Relaxed structures: Fm-3m TbAs(100) on Immm Na2PtO2(010)

5 cells of TbAs(100) on 3 of Na2PtO2(010), with [031] along [001]; the film is strained by +2.2% and +1.6% in the plane and −0.3% along its normal. The learned potential PET-MAD placed the film on the substrate, for up to three pairs of terminations. DFT then relaxed up to 6 Å on each side of the interface, with the rest of the substrate held and the rest of the film rigid, and the same atoms of each slab alone.

The interface (20 As, 48 Na, 48 O, 24 Pt and 20 Tb atoms), relaxed in r2SCAN+rVV10:
160
Lattice="0 9.351 0 -9.4078 0 0 0 0 40.96" pbc="T T F"
Na -7.84 1.813 6.805
Na -4.704 1.813 6.805
Na -1.568 1.813 6.805
O -6.272 3.378 6.792
O -3.136 3.378 6.792
O 0 3.378 6.792
Pt -7.842 4.676 6.828
Pt -4.706 4.676 6.828
Pt -1.57 4.676 6.828
O -6.273 5.975 6.786
O -3.137 5.975 6.786
O -0.001 5.975 6.786
Na -7.838 7.54 6.81
Na -4.702 7.54 6.81
Na -1.566 7.54 6.81
O -7.843 1.315 9.03
O -4.707 1.315 9.03
O -1.571 1.315 9.03
O -7.841 8.034 9.031
O -4.705 8.034 9.031
O -1.569 8.034 9.031
Pt -6.274 9.349 8.987
Pt -3.138 9.349 8.987
Pt -0.002 9.349 8.987
Na -6.276 3.062 9.065
Na -3.14 3.062 9.065
Na -0.004 3.062 9.065
Na -6.271 6.29 9.064
Na -3.135 6.29 9.064
Na 0.001 6.29 9.064
Na -7.84 1.646 11.319
Na -4.704 1.646 11.319
Na -1.568 1.646 11.319
O -6.272 3.351 11.319
O -3.136 3.351 11.319
O 0 3.351 11.319
Pt -7.84 4.676 11.319
Pt -4.704 4.676 11.319
Pt -1.568 4.676 11.319
O -6.272 6 11.319
O -3.136 6 11.319
O 0 6 11.319
Na -7.84 7.705 11.319
Na -4.704 7.705 11.319
Na -1.568 7.705 11.319
Pt -6.272 0 13.589
Pt -3.136 0 13.589
Pt 0 0 13.589
O -7.84 1.325 13.589
O -4.704 1.325 13.589
O -1.568 1.325 13.589
Na -6.272 3.03 13.589
Na -3.136 3.03 13.589
Na 0 3.03 13.589
Na -6.272 6.321 13.589
Na -3.136 6.321 13.589
Na 0 6.321 13.589
O -7.84 8.026 13.589
O -4.704 8.026 13.589
O -1.568 8.026 13.589
Na -7.84 1.646 15.858
Na -4.704 1.646 15.858
Na -1.568 1.646 15.858
O -6.272 3.351 15.858
O -3.136 3.351 15.858
O 0 3.351 15.858
Pt -7.84 4.676 15.858
Pt -4.704 4.676 15.858
Pt -1.568 4.676 15.858
O -6.272 6 15.858
O -3.136 6 15.858
O 0 6 15.858
Na -7.84 7.705 15.858
Na -4.704 7.705 15.858
Na -1.568 7.705 15.858
Pt -9.405 0.002 18.127
Pt -6.268 0.001 18.109
Pt -3.131 -0.001 18.127
O -7.837 1.319 18.133
O -4.699 1.317 18.087
O -1.564 1.319 18.149
Na -9.403 3.029 18.149
Na -6.28 3.035 18.11
Na -3.12 3.041 18.134
Na -6.256 6.317 18.112
Na -3.133 6.324 18.15
Na -0.01 6.312 18.139
O -7.838 8.035 18.087
O -4.7 8.034 18.135
O -1.564 8.033 18.152
Na -4.7 1.653 20.287
Na -7.829 7.702 20.288
Na -7.817 1.629 20.447
Na -1.553 1.608 20.442
O -9.401 3.357 20.442
O -6.268 3.366 20.362
O -3.122 3.357 20.43
Pt -7.836 4.68 20.409
Pt -4.693 4.679 20.406
Pt -1.56 4.679 20.448
O -6.261 5.992 20.369
O -3.127 6 20.443
O 0.001 6.001 20.443
Na -4.709 7.728 20.453
Na -1.568 7.751 20.451
O -4.675 1.252 22.448
O -7.845 8.106 22.447
Pt -9.361 0.064 22.646
Na -6.106 3.044 22.605
Na -6.42 6.312 22.614
Pt -6.259 0.001 22.661
Na -3.129 2.863 22.667
Na -0.012 2.986 22.712
Na -3.101 6.366 22.711
Na -9.394 6.499 22.685
Pt -3.158 9.295 22.652
O -1.619 1.264 22.803
O -7.747 1.413 22.826
O -4.771 7.939 22.842
O -1.493 8.099 22.83
Tb -1.543 9.323 25.139
As -6.241 4.653 25.165
Tb -7.273 1.663 25.311
Tb -5.218 7.645 25.32
As -0.642 2.848 25.489
As -2.434 6.45 25.482
As -8.137 8.257 25.549
As -4.35 1.043 25.555
Tb -3.44 3.754 25.788
Tb -9.041 5.543 25.787
As -7.191 1.851 28.338
As -5.292 7.448 28.34
As -1.538 9.324 28.343
Tb -4.357 0.875 28.387
Tb -0.571 2.712 28.393
Tb -6.241 4.649 28.383
Tb -2.503 6.586 28.392
Tb -8.126 8.425 28.385
As -3.433 3.733 28.483
As -9.05 5.567 28.483
As -4.361 0.909 31.275
Tb -7.181 1.844 31.305
As -0.598 2.779 31.275
Tb -3.418 3.715 31.305
As -6.243 4.649 31.275
Tb -9.062 5.585 31.305
As -2.479 6.519 31.275
Tb -5.299 7.455 31.305
As -8.124 8.389 31.275
Tb -1.536 9.325 31.305
Tb -4.362 0.911 34.08
Tb -0.598 2.781 34.08
Tb -6.243 4.651 34.08
Tb -2.48 6.521 34.08
Tb -8.125 8.392 34.08
As -7.181 1.845 34.219
As -3.418 3.716 34.219
As -9.062 5.586 34.219
As -5.299 7.456 34.219
As -1.536 9.326 34.219

The strained slab of Fm-3m TbAs(100) alone (20 As and 20 Tb atoms), relaxed in r2SCAN+rVV10:
40
Lattice="0 9.351 0 -9.4078 0 0 0 0 22.4" pbc="T T F"
As -4.355 0.907 6.827
As -0.592 2.777 6.827
As -6.237 4.647 6.827
As -2.473 6.518 6.827
As -8.118 8.388 6.827
Tb -7.18 1.842 6.971
Tb -3.417 3.712 6.971
Tb -9.062 5.583 6.971
Tb -5.298 7.453 6.971
Tb -1.535 9.323 6.971
Tb -4.356 0.905 9.739
Tb -0.593 2.775 9.739
Tb -6.237 4.645 9.739
Tb -2.474 6.516 9.739
Tb -8.119 8.386 9.739
As -7.179 1.841 9.779
As -3.416 3.711 9.779
As -9.06 5.581 9.779
As -5.297 7.451 9.779
As -1.534 9.321 9.779
As -4.358 0.903 12.629
As -0.595 2.773 12.629
As -6.239 4.643 12.629
As -2.476 6.514 12.629
As -8.121 8.384 12.629
Tb -7.177 1.839 12.659
Tb -3.414 3.709 12.659
Tb -9.059 5.579 12.659
Tb -5.296 7.449 12.659
Tb -1.533 9.319 12.659
Tb -4.358 0.905 15.433
Tb -0.595 2.775 15.433
Tb -6.24 4.645 15.433
Tb -2.476 6.516 15.433
Tb -8.121 8.386 15.433
As -7.177 1.84 15.573
As -3.414 3.71 15.573
As -9.059 5.58 15.573
As -5.296 7.45 15.573
As -1.533 9.321 15.573
